Relaxed structures from a DFT study of an adlayer of ScCp on Sc/Si-terminated ScSi(010) (axes c < a < b)

They can include metastable forms and reference structures, such as a clean host or a free molecule. Learned potentials proposed many of the starting structures, and made any amorphous part.

A slab (C30H30Sc50Si44), relaxed in rev-vdW-DF2 with the first 44 atoms held:
154
Lattice="13.552 0 0 -4.034 11.804 0 0 0 27.5" pbc="T T F"
Sc 0.741 0.536 6
Sc 8.998 1.61 6
Sc 3.703 2.683 6
Sc 11.96 3.756 6
Sc 6.666 4.829 6
Sc 1.371 5.902 6
Sc 9.628 6.975 6
Sc 4.334 8.048 6
Sc -0.961 9.121 6
Sc 7.296 10.194 6
Sc 2.001 11.267 6
Si 3.388 0 6.562
Si 11.645 1.073 6.562
Si 6.35 2.146 6.562
Si 1.056 3.219 6.562
Si 9.313 4.292 6.562
Si 4.018 5.365 6.562
Si -1.276 6.439 6.562
Si 6.981 7.512 6.562
Si 1.686 8.585 6.562
Si 9.943 9.658 6.562
Si 4.649 10.731 6.562
Si 10.164 0 8.182
Si 4.869 1.073 8.182
Si -0.425 2.146 8.182
Si 7.832 3.219 8.182
Si 2.537 4.292 8.182
Si 10.794 5.365 8.182
Si 5.5 6.439 8.182
Si 0.205 7.512 8.182
Si 8.462 8.585 8.182
Si 3.167 9.658 8.182
Si -2.127 10.731 8.182
Sc 7.517 0.536 8.744
Sc 2.222 1.61 8.744
Sc 10.479 2.683 8.744
Sc 5.184 3.756 8.744
Sc -0.11 4.829 8.744
Sc 8.147 5.902 8.744
Sc 2.852 6.975 8.744
Sc -2.442 8.048 8.744
Sc 5.815 9.121 8.744
Sc 0.52 10.194 8.744
Sc 8.777 11.267 8.744
Sc 10.167 0.012 10.936
Sc 4.871 1.061 10.928
Sc -0.424 2.141 10.931
Sc 7.855 3.235 10.942
Sc 2.541 4.288 10.931
Sc 5.497 6.443 10.934
Sc 0.184 7.5 10.939
Sc 8.462 8.588 10.932
Sc 3.171 9.672 10.93
Sc -2.128 10.718 10.937
Sc 10.792 5.366 10.959
Si 7.527 0.556 11.493
Si 2.227 1.592 11.488
Si 10.487 2.693 11.523
Si 5.205 3.747 11.491
Si -0.11 4.827 11.493
Si 8.145 5.905 11.502
Si 2.837 6.987 11.491
Si -2.448 8.038 11.521
Si 5.812 9.136 11.492
Si 0.514 10.176 11.495
Si 8.78 11.267 11.495
Si 0.741 0.522 13.138
Si 8.984 1.607 13.148
Si 3.712 2.659 13.099
Si 6.687 4.807 13.112
Si 1.349 5.925 13.097
Si 4.329 8.072 13.112
Si 7.301 10.209 13.137
Si 2.005 11.266 13.077
Si 11.975 3.757 13.15
Si 9.619 6.977 13.158
Si -0.947 9.128 13.153
Sc 11.685 1.123 13.597
Sc 1.09 3.233 13.637
Sc 6.949 7.498 13.646
Sc 9.907 9.608 13.598
Sc 3.413 0.026 13.66
Sc 6.34 2.166 13.655
Sc 9.358 4.317 13.731
Sc 4.014 5.366 13.685
Sc -1.315 6.414 13.715
Sc 1.7 8.564 13.653
Sc 4.641 10.706 13.659
H 10.673 0.771 15.445
H 3.321 11.103 15.438
H -3.353 10.339 15.604
H -1.843 11.622 15.606
H 0.924 11.565 15.584
Sc 3.575 2.81 15.768
Sc 6.385 5.127 15.793
Sc 1.613 5.602 15.771
Sc 4.429 7.921 15.796
H 6.063 10.703 15.775
Sc -1.256 3.708 15.855
Sc 9.278 7.075 15.858
H -1.377 8.506 16.021
C 11.056 1.576 16.099
H 9.225 2.864 16.13
C 3.84 10.404 16.117
C 2.885 0.4 16.225
C 4.309 0.369 16.226
C 10.124 9.401 16.188
C 5.24 10.268 16.348
C -2.336 8.544 16.538
C 10.193 2.611 16.571
H 12.946 0.722 16.952
C 12.145 1.456 17.016
C 3.151 9.674 17.13
C 9.097 9.219 17.163
H 8.166 9.778 17.188
C 2.46 1.2 17.316
C 4.761 1.175 17.305
H 2.07 9.632 17.254
C 5.408 9.479 17.511
H 5.802 1.325 17.583
H 1.427 1.371 17.602
H -1.129 5.265 17.609
C -0.043 5.417 17.647
H 0.091 7.66 17.629
C 7.957 5.338 17.729
H 9.043 5.478 17.698
C 10.834 7.813 17.687
H 7.782 3.1 17.813
C 10.762 3.137 17.756
C 0.579 6.696 17.751
C 7.306 4.076 17.863
C 0.95 4.428 17.924
C 6.975 6.354 17.93
C 3.617 1.662 17.993
C 11.955 2.418 18.032
H 0.8 3.358 17.997
H 7.149 7.42 17.962
C 4.127 9.132 18.004
H 6.353 9.241 17.988
C 5.94 4.317 18.123
C 1.936 6.493 18.076
C 9.543 8.25 18.087
C 2.172 5.096 18.167
C 5.73 5.722 18.153
H -2.112 7.083 18.217
H 5.193 3.557 18.322
H 2.661 7.275 18.261
H 10.346 3.925 18.381
H 3.112 4.623 18.439
H 4.793 6.225 18.382
H 3.617 2.252 18.908
H 12.599 2.584 18.892
H 3.942 8.599 18.934
H 9.003 7.888 18.958

A slab (C30H30Sc50Si44), relaxed in rev-vdW-DF2 with the first 44 atoms held:
154
Lattice="13.552 0 0 -4.034 11.804 0 0 0 27.5" pbc="T T F"
Sc 0.741 0.536 6
Sc 8.998 1.61 6
Sc 3.703 2.683 6
Sc 11.96 3.756 6
Sc 6.666 4.829 6
Sc 1.371 5.902 6
Sc 9.628 6.975 6
Sc 4.334 8.048 6
Sc -0.961 9.121 6
Sc 7.296 10.194 6
Sc 2.001 11.267 6
Si 3.388 0 6.562
Si 11.645 1.073 6.562
Si 6.35 2.146 6.562
Si 1.056 3.219 6.562
Si 9.313 4.292 6.562
Si 4.018 5.365 6.562
Si -1.276 6.439 6.562
Si 6.981 7.512 6.562
Si 1.686 8.585 6.562
Si 9.943 9.658 6.562
Si 4.649 10.731 6.562
Si 10.164 0 8.182
Si 4.869 1.073 8.182
Si -0.425 2.146 8.182
Si 7.832 3.219 8.182
Si 2.537 4.292 8.182
Si 10.794 5.365 8.182
Si 5.5 6.439 8.182
Si 0.205 7.512 8.182
Si 8.462 8.585 8.182
Si 3.167 9.658 8.182
Si -2.127 10.731 8.182
Sc 7.517 0.536 8.744
Sc 2.222 1.61 8.744
Sc 10.479 2.683 8.744
Sc 5.184 3.756 8.744
Sc -0.11 4.829 8.744
Sc 8.147 5.902 8.744
Sc 2.852 6.975 8.744
Sc -2.442 8.048 8.744
Sc 5.815 9.121 8.744
Sc 0.52 10.194 8.744
Sc 8.777 11.267 8.744
Sc 10.17 0.014 10.938
Sc 4.872 1.059 10.93
Sc -0.421 2.144 10.933
Sc 7.856 3.23 10.939
Sc 2.544 4.289 10.934
Sc 5.501 6.444 10.93
Sc 0.188 7.496 10.942
Sc 8.467 8.592 10.931
Sc 3.172 9.671 10.929
Sc -2.124 10.72 10.935
Sc 10.802 5.365 10.959
Si 7.527 0.554 11.499
Si 2.229 1.597 11.489
Si 10.489 2.694 11.521
Si 5.204 3.744 11.49
Si -0.102 4.827 11.504
Si 8.154 5.905 11.492
Si 2.837 6.985 11.492
Si -2.445 8.038 11.522
Si 5.815 9.139 11.487
Si 0.519 10.176 11.491
Si 8.782 11.27 11.495
Si 0.744 0.523 13.14
Si 3.713 2.658 13.113
Si 6.695 4.806 13.094
Si 1.357 5.925 13.116
Si 4.332 8.073 13.099
Si -0.938 9.122 13.139
Si 7.306 10.208 13.131
Si 2.004 11.269 13.086
Si 8.989 1.605 13.157
Si 11.974 3.754 13.159
Si 9.62 6.976 13.151
Sc 3.4 0.023 13.643
Sc 11.687 1.121 13.604
Sc 1.094 3.235 13.645
Sc 6.953 7.5 13.634
Sc 9.916 9.61 13.6
Sc 6.341 2.166 13.653
Sc 9.357 4.32 13.711
Sc 4.033 5.363 13.684
Sc -1.317 6.415 13.736
Sc 1.703 8.567 13.654
Sc 4.634 10.705 13.663
H -2.506 9.889 15.399
H 0.573 11.347 15.44
H 11.61 0.319 15.617
H 5.927 10.889 15.57
H 3.157 11.011 15.598
Sc 3.603 2.786 15.796
Sc 6.437 5.136 15.759
Sc 1.684 5.601 15.797
Sc 4.471 7.935 15.766
H 1.909 0.033 15.927
Sc -1.215 3.634 15.852
Sc 9.31 7.036 15.857
H 9.514 2.033 16.032
C 4.147 0.295 16.108
H -1.139 7.76 16.113
C -2.923 9.117 16.073
C 11.616 1.262 16.2
C 5.23 10.329 16.206
C 3.807 10.39 16.229
C 2.77 0.459 16.443
C 10.475 2.054 16.545
C -2.1 8.051 16.549
H 8.784 10.06 16.937
C 9.555 9.293 16.998
C 4.924 1.02 17.063
H 6.012 1.033 17.117
H 0.047 1.023 17.192
C 12.634 1.52 17.168
C 5.655 9.521 17.292
C 3.354 9.598 17.318
H 9.284 5.353 17.445
H 7.991 3.008 17.502
C 8.195 5.246 17.546
C 2.705 1.262 17.605
H 6.689 9.325 17.558
H 2.315 9.471 17.613
C 10.817 2.823 17.683
C 7.539 3.984 17.664
H -0.924 5.245 17.745
C 10.875 7.565 17.748
C 0.159 5.4 17.767
H 0.318 7.64 17.823
C 7.246 6.26 17.883
C 0.802 6.668 17.875
C 4.024 1.588 18
H 0.985 3.327 17.996
C 1.152 4.394 17.957
H 7.427 7.325 17.965
C 9.717 8.337 18.026
C 4.498 9.088 17.989
C 12.134 2.47 18.082
C 6.208 4.223 18.065
C 2.176 6.44 18.107
H 1.804 1.524 18.15
H 10.166 3.515 18.211
C 2.396 5.036 18.15
C 6.018 5.623 18.182
H 5.469 3.461 18.269
H 2.922 7.206 18.284
H 3.343 4.544 18.364
H -2.29 6.768 18.378
H 5.106 6.122 18.501
H 4.283 2.119 18.913
H -0.899 2.873 18.949
H 9.078 8.215 18.897
H 4.499 8.5 18.906

A slab (C30H30Sc50Si44), relaxed in rev-vdW-DF2 with the first 44 atoms held:
154
Lattice="13.552 0 0 -4.034 11.804 0 0 0 27.5" pbc="T T F"
Sc 0.741 0.536 6
Sc 8.998 1.61 6
Sc 3.703 2.683 6
Sc 11.96 3.756 6
Sc 6.666 4.829 6
Sc 1.371 5.902 6
Sc 9.628 6.975 6
Sc 4.334 8.048 6
Sc -0.961 9.121 6
Sc 7.296 10.194 6
Sc 2.001 11.267 6
Si 3.388 0 6.562
Si 11.645 1.073 6.562
Si 6.35 2.146 6.562
Si 1.056 3.219 6.562
Si 9.313 4.292 6.562
Si 4.018 5.365 6.562
Si -1.276 6.439 6.562
Si 6.981 7.512 6.562
Si 1.686 8.585 6.562
Si 9.943 9.658 6.562
Si 4.649 10.731 6.562
Si 10.164 0 8.182
Si 4.869 1.073 8.182
Si -0.425 2.146 8.182
Si 7.832 3.219 8.182
Si 2.537 4.292 8.182
Si 10.794 5.365 8.182
Si 5.5 6.439 8.182
Si 0.205 7.512 8.182
Si 8.462 8.585 8.182
Si 3.167 9.658 8.182
Si -2.127 10.731 8.182
Sc 7.517 0.536 8.744
Sc 2.222 1.61 8.744
Sc 10.479 2.683 8.744
Sc 5.184 3.756 8.744
Sc -0.11 4.829 8.744
Sc 8.147 5.902 8.744
Sc 2.852 6.975 8.744
Sc -2.442 8.048 8.744
Sc 5.815 9.121 8.744
Sc 0.52 10.194 8.744
Sc 8.777 11.267 8.744
Sc 10.162 0.014 10.937
Sc 4.864 1.059 10.929
Sc -0.428 2.144 10.932
Sc 7.849 3.231 10.939
Sc 2.537 4.289 10.934
Sc 5.493 6.444 10.93
Sc 0.18 7.497 10.943
Sc 8.459 8.591 10.931
Sc 3.163 9.671 10.929
Sc -2.132 10.72 10.936
Sc 10.795 5.365 10.959
Si 7.519 0.555 11.498
Si 2.222 1.597 11.49
Si 10.482 2.694 11.521
Si 5.197 3.744 11.49
Si -0.11 4.827 11.504
Si 8.146 5.905 11.492
Si 2.829 6.985 11.492
Si -2.452 8.038 11.522
Si 5.807 9.14 11.487
Si 0.509 10.176 11.493
Si 8.773 11.27 11.495
Si 0.733 0.523 13.137
Si 3.704 2.659 13.113
Si 6.685 4.807 13.094
Si 1.348 5.925 13.115
Si 4.323 8.073 13.098
Si -0.949 9.123 13.145
Si 7.294 10.209 13.136
Si 1.992 11.272 13.084
Si 8.98 1.605 13.153
Si 11.966 3.755 13.159
Si 9.611 6.976 13.151
Sc 3.39 0.025 13.647
Sc 11.678 1.123 13.602
Sc 1.085 3.234 13.647
Sc 6.943 7.5 13.632
Sc 9.903 9.611 13.597
Sc 6.333 2.167 13.653
Sc 9.348 4.32 13.714
Sc 4.021 5.365 13.685
Sc -1.325 6.415 13.732
Sc 1.694 8.567 13.654
Sc 4.623 10.706 13.66
H -2.598 9.942 15.429
H 0.543 11.342 15.457
H 11.506 0.352 15.618
H 5.862 10.919 15.599
H 3.093 10.982 15.576
Sc 3.604 2.788 15.797
Sc 6.418 5.135 15.762
Sc 1.659 5.603 15.796
Sc 4.467 7.93 15.765
H 1.873 0.065 15.885
Sc -1.244 3.647 15.857
Sc 9.283 7.036 15.856
H 9.449 2.117 16.006
C 4.112 0.292 16.118
H -1.19 7.834 16.134
C -3 9.151 16.089
C 11.53 1.295 16.198
C 5.166 10.339 16.219
C 3.742 10.374 16.218
C 2.729 0.474 16.422
C 10.405 2.115 16.53
C -2.156 8.105 16.569
H 8.674 10.043 16.933
C 9.464 9.296 17.003
C 4.877 1.005 17.092
H -0.058 1.004 17.218
H 5.963 1.005 17.169
C 12.542 1.527 17.18
C 5.588 9.539 17.311
C 3.287 9.57 17.298
C 2.648 1.278 17.582
H 7.936 3.052 17.58
C 8.103 5.294 17.611
H 9.192 5.426 17.551
H 2.245 9.424 17.576
H 6.621 9.366 17.598
C 10.751 2.874 17.673
C 7.465 4.022 17.718
H -1.006 5.279 17.686
C 0.08 5.417 17.728
C 10.818 7.598 17.759
H 0.263 7.655 17.795
C 1.057 4.399 17.941
C 7.127 6.295 17.906
C 0.735 6.677 17.854
C 3.963 1.584 18.009
H 0.879 3.335 17.974
H 7.291 7.362 17.984
C 9.637 8.339 18.027
C 4.429 9.081 17.988
H 1.738 1.554 18.105
C 12.053 2.488 18.089
C 6.116 4.242 18.064
C 2.099 6.433 18.121
H 5.382 3.47 18.249
H 10.113 3.584 18.192
C 2.303 5.028 18.164
C 5.899 5.641 18.165
H 2.849 7.191 18.316
H 3.238 4.524 18.398
H 11.22 6.809 18.391
H 4.97 6.125 18.451
H 4.21 2.11 18.928
H 8.991 8.194 18.89
H 4.427 8.492 18.904
H -0.982 2.878 18.962

A slab (C35H35Sc51Si44, net moment 0.9 μB), relaxed in rev-vdW-DF2 with the first 44 atoms held:
165
Lattice="13.552 0 0 -4.034 11.804 0 0 0 27.5" pbc="T T F"
Sc 0.741 0.536 6
Sc 8.998 1.61 6
Sc 3.703 2.683 6
Sc 11.96 3.756 6
Sc 6.666 4.829 6
Sc 1.371 5.902 6
Sc 9.628 6.975 6
Sc 4.334 8.048 6
Sc -0.961 9.121 6
Sc 7.296 10.194 6
Sc 2.001 11.267 6
Si 3.388 0 6.562
Si 11.645 1.073 6.562
Si 6.35 2.146 6.562
Si 1.056 3.219 6.562
Si 9.313 4.292 6.562
Si 4.018 5.365 6.562
Si -1.276 6.439 6.562
Si 6.981 7.512 6.562
Si 1.686 8.585 6.562
Si 9.943 9.658 6.562
Si 4.649 10.731 6.562
Si 10.164 0 8.182
Si 4.869 1.073 8.182
Si -0.425 2.146 8.182
Si 7.832 3.219 8.182
Si 2.537 4.292 8.182
Si 10.794 5.365 8.182
Si 5.5 6.439 8.182
Si 0.205 7.512 8.182
Si 8.462 8.585 8.182
Si 3.167 9.658 8.182
Si -2.127 10.731 8.182
Sc 7.517 0.536 8.744
Sc 2.222 1.61 8.744
Sc 10.479 2.683 8.744
Sc 5.184 3.756 8.744
Sc -0.11 4.829 8.744
Sc 8.147 5.902 8.744
Sc 2.852 6.975 8.744
Sc -2.442 8.048 8.744
Sc 5.815 9.121 8.744
Sc 0.52 10.194 8.744
Sc 8.777 11.267 8.744
Sc 10.154 0.009 10.944
Sc 4.875 1.09 10.944
Sc -0.423 2.145 10.946
Sc 2.535 4.272 10.942
Sc 10.787 5.362 10.949
Sc 5.511 6.423 10.924
Sc 0.172 7.506 10.912
Sc 8.46 8.58 10.939
Sc 3.174 9.681 10.9
Sc -2.142 10.729 10.921
Sc 7.838 3.237 10.967
Si 2.84 6.963 11.43
Si 7.52 0.56 11.514
Si 2.219 1.612 11.517
Si 10.482 2.678 11.515
Si 5.19 3.755 11.544
Si -0.114 4.828 11.503
Si 8.14 5.9 11.537
Si -2.463 8.045 11.49
Si 5.82 9.133 11.457
Si 0.52 10.207 11.463
Si 8.77 11.266 11.503
Si 4.313 8.057 12.987
Si 0.741 0.534 13.106
Si 11.978 3.758 13.142
Si 1.378 5.89 13.08
Si -1 9.139 13.062
Si 7.298 10.184 13.144
Si 2.036 11.256 13.142
Si 8.984 1.611 13.156
Si 3.67 2.69 13.174
Si 9.645 6.986 13.155
Si 6.691 4.815 13.258
Sc 1.694 8.571 13.509
Sc 11.622 1.054 13.636
Sc 3.987 5.391 13.638
Sc 6.917 7.518 13.616
Sc -0.599 11.766 13.574
Sc 6.313 2.127 13.703
Sc 9.363 4.31 13.7
Sc -1.217 6.479 13.675
Sc 9.912 9.661 13.676
Sc 4.661 10.686 13.681
Sc 1.06 3.236 13.836
H 0.944 9.395 15.298
H 3.109 0.792 15.432
H 5.583 11.089 15.48
H 0.358 1.862 15.597
H 9.01 5.362 15.63
H -0.882 7.974 15.577
Sc 4.091 8.094 15.624
H -3.287 11.259 15.658
Sc 12.025 3.963 15.801
Sc 1.653 5.976 15.837
C 1.317 8.399 15.816
H 10.355 8.513 15.771
Sc 7.331 9.809 15.822
H 5.46 2.225 15.918
H 9.097 2.601 15.915
Sc 6.049 5.402 15.937
Sc 2.087 10.994 15.877
C 4.025 0.385 15.951
Sc 3.387 3.2 15.989
C 0.044 7.616 16.062
C 1.042 2.502 16.195
C 9.729 4.746 16.213
C 4.777 10.475 16.157
C 9.685 10.609 16.321
C 5.085 1.293 16.406
C 9.717 9.187 16.363
C 9.688 3.339 16.461
C 0.689 3.933 16.559
H 8.033 0.68 16.742
H 5.835 8.504 16.808
H -0.866 10.373 16.96
C -0.144 11.189 16.976
C 2.083 8.285 17.078
C 5.336 9.477 17.1
C 4.115 11.438 17.057
C 10.58 5.334 17.202
C 1.737 1.934 17.339
H -0.247 3.936 17.258
H 10.771 6.401 17.302
C 0.082 7.185 17.443
C 8.888 8.764 17.443
H 2.933 8.909 17.411
C 8.818 11.06 17.357
H 1.92 0.876 17.515
C 1.826 4.239 17.515
H 12.644 0.298 17.598
C 10.54 3.062 17.561
C 5.546 0.815 17.671
H 8.706 7.733 17.733
H 7.262 3.162 17.766
C 6.692 4.074 17.926
H -0.69 6.604 17.941
H 10.717 2.077 17.991
H 4.578 3.363 18.033
C 5.274 4.204 17.956
C 11.057 4.301 18.044
C 1.276 7.583 18.033
C 0.788 11.454 18
C 2.208 2.974 18.125
C 7.252 5.351 18.145
C 8.36 9.92 18.068
H 1.776 5.127 18.154
C 4.968 5.57 18.227
H 8.314 5.572 18.192
H 6.329 1.262 18.275
H 3.972 5.988 18.345
C 6.189 6.275 18.327
C 5 9.843 18.45
C 4.3 11.033 18.418
H 6.303 7.331 18.556
H 11.699 4.424 18.915
H 7.697 9.938 18.93
H 0.952 10.835 18.881
H 2.789 2.865 19.042
H 1.589 7.355 19.052
H 5.226 9.254 19.338
H 3.923 11.566 19.291

A slab (C35H35Sc51Si44, net moment 0.9 μB), relaxed in rev-vdW-DF2 with the first 44 atoms held:
165
Lattice="13.552 0 0 -4.034 11.804 0 0 0 27.5" pbc="T T F"
Sc 0.741 0.536 6
Sc 8.998 1.61 6
Sc 3.703 2.683 6
Sc 11.96 3.756 6
Sc 6.666 4.829 6
Sc 1.371 5.902 6
Sc 9.628 6.975 6
Sc 4.334 8.048 6
Sc -0.961 9.121 6
Sc 7.296 10.194 6
Sc 2.001 11.267 6
Si 3.388 0 6.562
Si 11.645 1.073 6.562
Si 6.35 2.146 6.562
Si 1.056 3.219 6.562
Si 9.313 4.292 6.562
Si 4.018 5.365 6.562
Si -1.276 6.439 6.562
Si 6.981 7.512 6.562
Si 1.686 8.585 6.562
Si 9.943 9.658 6.562
Si 4.649 10.731 6.562
Si 10.164 0 8.182
Si 4.869 1.073 8.182
Si -0.425 2.146 8.182
Si 7.832 3.219 8.182
Si 2.537 4.292 8.182
Si 10.794 5.365 8.182
Si 5.5 6.439 8.182
Si 0.205 7.512 8.182
Si 8.462 8.585 8.182
Si 3.167 9.658 8.182
Si -2.127 10.731 8.182
Sc 7.517 0.536 8.744
Sc 2.222 1.61 8.744
Sc 10.479 2.683 8.744
Sc 5.184 3.756 8.744
Sc -0.11 4.829 8.744
Sc 8.147 5.902 8.744
Sc 2.852 6.975 8.744
Sc -2.442 8.048 8.744
Sc 5.815 9.121 8.744
Sc 0.52 10.194 8.744
Sc 8.777 11.267 8.744
Sc 10.153 0.008 10.944
Sc 4.873 1.088 10.944
Sc -0.425 2.144 10.948
Sc 2.533 4.269 10.944
Sc 10.786 5.36 10.948
Sc 5.51 6.422 10.923
Sc 0.172 7.504 10.911
Sc 8.459 8.579 10.938
Sc 3.173 9.679 10.901
Sc -2.143 10.729 10.921
Sc 7.837 3.235 10.967
Si 2.839 6.96 11.43
Si 7.518 0.558 11.514
Si 2.217 1.611 11.519
Si 10.481 2.677 11.515
Si 5.188 3.752 11.544
Si -0.115 4.827 11.502
Si 8.138 5.898 11.536
Si -2.463 8.045 11.487
Si 5.82 9.131 11.457
Si 0.52 10.205 11.464
Si 8.769 11.265 11.503
Si 4.312 8.054 12.986
Si 0.74 0.53 13.108
Si 11.977 3.757 13.143
Si 1.378 5.885 13.081
Si 9.643 6.987 13.147
Si -1 9.137 13.062
Si 7.297 10.183 13.144
Si 2.035 11.253 13.145
Si 8.983 1.608 13.155
Si 3.668 2.687 13.178
Si 6.691 4.814 13.256
Sc 1.695 8.566 13.507
Sc 11.622 1.052 13.636
Sc 3.986 5.387 13.639
Sc 6.916 7.516 13.616
Sc -0.599 11.763 13.574
Sc 6.313 2.127 13.696
Sc 9.36 4.31 13.707
Sc -1.218 6.48 13.67
Sc 9.912 9.658 13.673
Sc 4.661 10.684 13.682
Sc 1.055 3.231 13.848
H 0.938 9.381 15.293
H 3.101 0.766 15.439
H 5.58 11.085 15.482
H 0.39 1.819 15.606
H 9.05 5.481 15.611
H -0.887 7.959 15.588
Sc 4.097 8.085 15.623
H -3.291 11.273 15.684
H 9.056 2.71 15.828
Sc 12.018 4.017 15.794
Sc 1.65 5.963 15.839
C 1.312 8.387 15.813
H 10.365 8.527 15.751
Sc 7.332 9.809 15.821
H 5.457 2.191 15.935
Sc 6.051 5.39 15.939
Sc 2.082 10.977 15.88
C 4.015 0.359 15.959
Sc 3.395 3.197 15.996
C 0.041 7.605 16.07
C 1.063 2.471 16.201
C 9.729 4.834 16.206
C 4.775 10.469 16.158
C 9.684 10.61 16.337
C 5.065 1.27 16.428
C 9.662 3.421 16.399
C 9.72 9.187 16.351
C 0.685 3.899 16.551
H 8.027 0.672 16.741
H 5.839 8.502 16.812
H -0.873 10.337 16.95
C -0.153 11.155 16.974
C 2.086 8.279 17.069
C 5.336 9.473 17.102
C 4.109 11.431 17.057
H -0.254 3.878 17.248
C 10.578 5.369 17.224
C 1.758 1.922 17.352
H 10.791 6.427 17.365
C 8.891 8.741 17.422
H 2.939 8.904 17.395
C 8.815 11.038 17.38
H 1.953 0.869 17.541
C 10.495 3.086 17.5
C 1.814 4.229 17.509
C 0.089 7.179 17.453
H 12.637 0.27 17.641
C 5.528 0.782 17.687
H 8.713 7.704 17.693
H 7.256 3.139 17.768
H 10.646 2.083 17.895
C 6.686 4.052 17.927
C 5.266 4.181 17.948
H 4.572 3.338 18.027
C 11.027 4.297 18.034
H -0.678 6.597 17.96
C 1.287 7.579 18.032
C 0.774 11.414 18.004
C 2.211 2.976 18.132
H 1.745 5.119 18.145
C 8.36 9.883 18.069
C 7.243 5.328 18.155
C 4.958 5.546 18.225
H 8.304 5.548 18.209
H 6.306 1.228 18.297
H 3.961 5.961 18.34
C 6.178 6.251 18.334
C 4.298 11.028 18.419
C 5 9.84 18.452
H 6.29 7.306 18.567
H 11.66 4.377 18.915
H 7.697 9.883 18.931
H 0.939 10.788 18.879
H 2.788 2.883 19.053
H 1.609 7.356 19.05
H 5.23 9.253 19.34
H 3.921 11.562 19.292

A slab (C35H35Sc51Si44, net moment 0.8 μB), relaxed in rev-vdW-DF2 with the first 44 atoms held:
165
Lattice="13.552 0 0 -4.034 11.804 0 0 0 27.5" pbc="T T F"
Sc 0.741 0.536 6
Sc 8.998 1.61 6
Sc 3.703 2.683 6
Sc 11.96 3.756 6
Sc 6.666 4.829 6
Sc 1.371 5.902 6
Sc 9.628 6.975 6
Sc 4.334 8.048 6
Sc -0.961 9.121 6
Sc 7.296 10.194 6
Sc 2.001 11.267 6
Si 3.388 0 6.562
Si 11.645 1.073 6.562
Si 6.35 2.146 6.562
Si 1.056 3.219 6.562
Si 9.313 4.292 6.562
Si 4.018 5.365 6.562
Si -1.276 6.439 6.562
Si 6.981 7.512 6.562
Si 1.686 8.585 6.562
Si 9.943 9.658 6.562
Si 4.649 10.731 6.562
Si 10.164 0 8.182
Si 4.869 1.073 8.182
Si -0.425 2.146 8.182
Si 7.832 3.219 8.182
Si 2.537 4.292 8.182
Si 10.794 5.365 8.182
Si 5.5 6.439 8.182
Si 0.205 7.512 8.182
Si 8.462 8.585 8.182
Si 3.167 9.658 8.182
Si -2.127 10.731 8.182
Sc 7.517 0.536 8.744
Sc 2.222 1.61 8.744
Sc 10.479 2.683 8.744
Sc 5.184 3.756 8.744
Sc -0.11 4.829 8.744
Sc 8.147 5.902 8.744
Sc 2.852 6.975 8.744
Sc -2.442 8.048 8.744
Sc 5.815 9.121 8.744
Sc 0.52 10.194 8.744
Sc 8.777 11.267 8.744
Sc 10.152 0.008 10.946
Sc -0.431 2.138 10.933
Sc 2.553 4.284 10.931
Sc 10.78 5.355 10.947
Sc 5.504 6.422 10.923
Sc 0.172 7.509 10.906
Sc 8.462 8.573 10.939
Sc 3.168 9.687 10.912
Sc -2.14 10.723 10.923
Sc 4.873 1.088 10.955
Sc 7.832 3.229 10.966
Si 2.834 6.979 11.425
Si 7.512 0.556 11.53
Si 2.219 1.613 11.51
Si 10.473 2.68 11.515
Si 5.194 3.758 11.55
Si -0.119 4.82 11.495
Si 8.137 5.89 11.542
Si -2.463 8.035 11.493
Si 5.821 9.125 11.453
Si 0.513 10.204 11.481
Si 8.77 11.263 11.497
Si 4.308 8.06 12.992
Si 0.733 0.538 13.12
Si 1.366 5.929 13.063
Si -1.005 9.117 13.088
Si 7.301 10.178 13.13
Si 8.977 1.611 13.17
Si 3.684 2.695 13.18
Si 11.969 3.745 13.151
Si 9.638 6.972 13.166
Si 2.027 11.266 13.173
Si 6.691 4.81 13.255
Sc 1.683 8.592 13.519
Sc 11.615 1.046 13.635
Sc 6.913 7.51 13.63
Sc 9.914 9.66 13.648
Sc -0.621 11.776 13.585
Sc 6.313 2.136 13.723
Sc 1.094 3.262 13.652
Sc 9.363 4.287 13.71
Sc 3.978 5.395 13.665
Sc -1.245 6.426 13.652
Sc 4.67 10.679 13.694
H 0.753 9.406 15.198
H 3.053 0.832 15.437
H 0.271 2.141 15.415
H 5.64 11.124 15.481
Sc 4.39 8.075 15.608
H 10.467 8.665 15.614
Sc 1.626 6.285 15.727
Sc 12.086 3.663 15.775
H 9.106 5.034 15.812
Sc 7.372 9.833 15.815
H -3.361 11.397 15.776
H 5.384 2.275 15.917
Sc 6.127 5.347 15.937
C 1.013 8.53 15.896
Sc 2.01 11.027 15.896
C 3.951 0.445 16.002
Sc 3.223 3.205 15.986
H 0.241 4.864 16.114
H -1.121 7.85 16.11
C 4.825 10.485 16.144
C 0.877 2.653 16.215
C 9.768 9.24 16.246
H 9.252 2.338 16.293
C 5.041 1.335 16.412
C 9.901 4.488 16.365
C 9.683 10.655 16.395
C 1.045 4.081 16.476
C -0.099 7.814 16.488
H 7.966 0.673 16.605
C 9.88 3.108 16.738
C 2.132 8.425 16.851
H 5.947 8.603 16.943
H 2.982 9.127 16.983
C -0.225 11.279 17.047
C 4.081 11.455 16.983
H -0.96 10.475 17.056
C 10.844 5.152 17.218
H 11.051 6.22 17.22
C 5.387 9.558 17.153
C 1.498 1.93 17.289
C 8.986 8.641 17.278
H 1.529 0.851 17.394
H 8.866 7.574 17.435
C 8.824 10.925 17.493
C 5.519 0.868 17.674
C 1.761 4.162 17.737
C 0.32 7.299 17.746
C 10.829 2.92 17.773
H 7.269 3.133 17.843
H 12.589 0.11 17.858
C 6.728 4.067 17.975
C 5.317 4.244 18.028
C 1.647 7.677 17.979
C 0.744 11.528 18.04
H 4.583 3.438 18.096
C 11.411 4.181 18.083
C 7.335 5.333 18.132
C 8.425 9.682 18.055
C 2.034 2.852 18.201
H 8.405 5.516 18.165
C 5.061 5.629 18.24
H 6.326 1.306 18.251
H 11.057 1.97 18.253
H 2.012 5.08 18.263
C 6.306 6.299 18.297
H 4.083 6.085 18.364
H -0.285 6.681 18.409
C 4.29 11.15 18.369
H 6.457 7.354 18.504
C 5.04 9.998 18.477
H -1.378 4.358 18.84
H 2.238 7.439 18.863
H 7.787 9.562 18.927
H 0.917 10.916 18.924
H 2.561 2.598 19.12
H 3.881 11.713 19.208
H 5.287 9.472 19.399
